Relaxed crystal structures

Ba3Ti3O8 (P-3m1), relaxed in r2SCAN:
{"group": "P-3m1", "cell": {"a": 5.787, "c": 7.499}, "sites": [["Ba", "1a", 0, 0, 0], ["Ba", "2d", "1/3", "2/3", 0.6513], ["Ti", "1b", 0, 0, 0.5], ["Ti", "2d", "1/3", "2/3", 0.2205], ["O", "2d", "1/3", "2/3", -0.0161], ["O", "6i", 0.1658, 0.8342, 0.323]]}

Ba2Ti2O5 (P4/mmm), relaxed in r2SCAN:
{"group": "P4/mmm", "cell": {"a": 3.974, "c": 8.186}, "sites": [["Ba", "1a", 0, 0, 0], ["Ba", "1b", 0, 0, 0.5], ["Ti", "2h", 0.5, 0.5, 0.2392], ["O", "1c", 0.5, 0.5, 0], ["O", "4i", 0, 0.5, 0.2572]]}

Ba2TiO3 (Immm), relaxed in r2SCAN:
{"group": "Immm", "cell": {"a": 4.023, "b": 3.95, "c": 13.427}, "sites": [["Ba", "4i", 0, 0, 0.3541], ["Ti", "2a", 0, 0, 0], ["O", "4i", 0, 0, 0.1452], ["O", "2b", 0.5, 0, 0]]}

Ba4Ti2O7 (C2/m), relaxed in r2SCAN:
{"group": "C2/m", "cell": {"a": 5.743, "b": 13.171, "c": 5.742, "beta": 89.81}, "sites": [["Ba", "8j", 0.2518, 0.3554, 0.2467], ["Ti", "4i", 0.2608, 0, 0.262], ["O", "8j", 0.2317, 0.1476, 0.2324], ["O", "2b", 0, 0.5, 0], ["O", "2c", 0, 0, 0.5], ["O", "2d", 0, 0.5, 0.5]]}

Ba4Ti2O7 (C2/m), relaxed in r2SCAN:
{"group": "C2/m", "cell": {"a": 13.877, "b": 4.003, "c": 8.107, "beta": 106.97}, "sites": [["Ba", "4i", 0.3544, 0, 0.4247], ["Ba", "4i", 0.6443, 0, 0.0702], ["Ti", "4i", 0.0011, 0, 0.2588], ["O", "4i", 0.1495, 0, 0.3178], ["O", "4i", 0.8547, 0, 0.1692], ["O", "4i", 0.5016, 0, 0.2453], ["O", "2c", 0, 0, 0.5]]}
